Relaxed structures: RuAl(110) on ZrO2(101) (tetragonal zirconia structure)

The metal film is strained to fit the substrate, and the learned potential PET-MAD placed it. DFT then relaxed the substrate's upper half and the film's two nearest planes, with the rest of the film rigid.

The substrate's slab alone (60 O and 30 Zr atoms), relaxed in r2SCAN+rVV10:
90
Lattice="-6.3211 -7.187 0 6.3211 -10.7805 0 0 0 26.8227" pbc="T T F"
O -1.021 -15.983 5.5
O -1.021 -12.389 5.5
O -1.021 -8.796 5.5
O -1.021 -5.202 5.5
O -1.021 -1.609 5.5
O 1.806 -14.33 5.751
O 1.806 -10.736 5.751
O -4.515 -7.143 5.751
O 1.806 -7.143 5.751
O 1.806 -3.549 5.751
Zr 0.832 -16.095 6.36
Zr 0.832 -12.501 6.36
Zr 0.832 -8.908 6.36
Zr 0.832 -5.314 6.36
Zr 0.832 -1.721 6.36
Zr -2.247 -10.854 6.455
Zr 4.074 -10.854 6.455
Zr -2.247 -7.261 6.455
Zr 4.074 -7.261 6.455
Zr -2.247 -3.667 6.455
O -3.082 -12.584 7.049
O 3.239 -12.584 7.049
O -3.082 -8.99 7.049
O 3.239 -8.99 7.049
O -3.082 -5.397 7.049
O -0.366 -14.265 7.276
O -0.366 -10.671 7.276
O 5.955 -10.671 7.276
O -0.366 -7.078 7.276
O -0.366 -3.484 7.276
O 1.065 -16.073 8.438
O 1.065 -12.48 8.438
O -5.257 -8.886 8.438
O 1.065 -8.886 8.438
O 1.065 -5.293 8.438
O -2.499 -10.78 8.737
O 3.822 -10.78 8.737
O -2.499 -7.187 8.737
O 3.822 -7.187 8.737
O -2.499 -3.594 8.737
Zr -0.193 -14.374 9.327
Zr 2.968 -12.577 9.327
Zr -0.193 -10.78 9.327
Zr 6.129 -10.78 9.327
Zr -3.353 -8.984 9.327
Zr 2.968 -8.984 9.327
Zr -0.193 -7.187 9.327
Zr -3.353 -5.39 9.327
Zr 2.968 -5.39 9.327
Zr -0.193 -3.594 9.327
O -1.084 -12.574 9.935
O -1.084 -8.98 9.935
O 5.237 -8.98 9.935
O -1.084 -5.387 9.935
O -1.084 -1.793 9.935
O 1.702 -14.277 10.213
O 1.702 -10.683 10.213
O -4.619 -7.09 10.213
O 1.702 -7.09 10.213
O 1.702 -3.496 10.213
O -3.198 -12.471 11.379
O 3.123 -12.471 11.379
O -3.198 -8.877 11.379
O 3.123 -8.877 11.379
O -3.198 -5.284 11.379
O -0.461 -14.375 11.605
O -0.461 -10.781 11.605
O 5.86 -10.781 11.605
O -0.461 -7.188 11.605
O -0.461 -3.595 11.605
Zr -1.315 -12.637 12.194
Zr -1.315 -9.043 12.194
Zr 5.006 -9.043 12.194
Zr -1.315 -5.45 12.194
Zr -1.315 -1.856 12.194
Zr 1.926 -14.309 12.296
Zr 1.926 -10.715 12.296
Zr -4.395 -7.122 12.296
Zr 1.926 -7.122 12.296
Zr 1.926 -3.528 12.296
O 0.958 -16.13 12.909
O 0.958 -12.537 12.909
O 0.958 -8.943 12.909
O 0.958 -5.35 12.909
O 0.958 -1.756 12.909
O -2.532 -10.613 13.143
O 3.789 -10.613 13.143
O -2.532 -7.02 13.144
O 3.789 -7.02 13.144
O -2.532 -3.426 13.143

The strained film alone (36 Al and 36 Ru atoms), relaxed in r2SCAN+rVV10:
72
Lattice="-6.3211 -7.187 0 6.3211 -10.7805 0 0 0 26.8227" pbc="T T F"
Ru 0.916 -15.928 15.281
Al -0.84 -13.932 15.255
Ru 1.618 -13.133 15.281
Al 4.077 -12.335 15.255
Ru -2.596 -11.935 15.281
Al -0.138 -11.137 15.255
Ru 2.321 -10.338 15.281
Al -4.352 -9.939 15.255
Al 4.779 -9.54 15.255
Ru -1.893 -9.14 15.281
Al 0.565 -8.342 15.255
Ru 3.023 -7.543 15.281
Al -3.649 -7.144 15.255
Ru -1.191 -6.345 15.281
Al 1.267 -5.547 15.255
Al -2.947 -4.349 15.255
Ru -0.489 -3.551 15.281
Ru 0.214 -0.756 15.281
Ru -1.191 -15.329 17.367
Al 1.267 -14.531 17.375
Ru -0.489 -12.534 17.367
Al 1.97 -11.736 17.375
Ru 4.428 -10.937 17.367
Al -2.244 -10.538 17.375
Ru 0.214 -9.74 17.367
Al 2.672 -8.941 17.375
Ru -4 -8.542 17.367
Al -1.542 -7.743 17.375
Ru 0.916 -6.945 17.367
Al -5.756 -6.545 17.375
Al 3.374 -6.146 17.375
Ru -3.298 -5.747 17.367
Al -0.84 -4.948 17.375
Ru 1.618 -4.15 17.367
Ru -2.596 -2.952 17.367
Al -0.137 -2.153 17.375
Ru 0.916 -15.928 19.461
Al -0.84 -13.932 19.461
Ru 1.618 -13.133 19.461
Al 4.077 -12.335 19.461
Ru -2.596 -11.935 19.461
Al -0.138 -11.137 19.461
Ru 2.321 -10.338 19.461
Al -4.352 -9.939 19.461
Al 4.779 -9.54 19.461
Ru -1.893 -9.141 19.461
Al 0.565 -8.342 19.461
Ru 3.023 -7.544 19.461
Al -3.649 -7.144 19.461
Ru -1.191 -6.346 19.461
Al 1.267 -5.547 19.461
Al -2.947 -4.349 19.461
Ru -0.489 -3.551 19.461
Ru 0.214 -0.756 19.461
Ru -1.191 -15.329 21.566
Al 1.267 -14.531 21.566
Ru -0.489 -12.534 21.566
Al 1.97 -11.736 21.566
Ru 4.428 -10.937 21.566
Al -2.244 -10.538 21.566
Ru 0.214 -9.74 21.566
Al 2.672 -8.941 21.566
Ru -4 -8.542 21.566
Al -1.542 -7.743 21.566
Ru 0.916 -6.945 21.566
Al -5.756 -6.545 21.566
Al 3.374 -6.146 21.566
Ru -3.298 -5.747 21.566
Al -0.84 -4.948 21.566
Ru 1.618 -4.15 21.566
Ru -2.596 -2.952 21.566
Al -0.138 -2.153 21.566
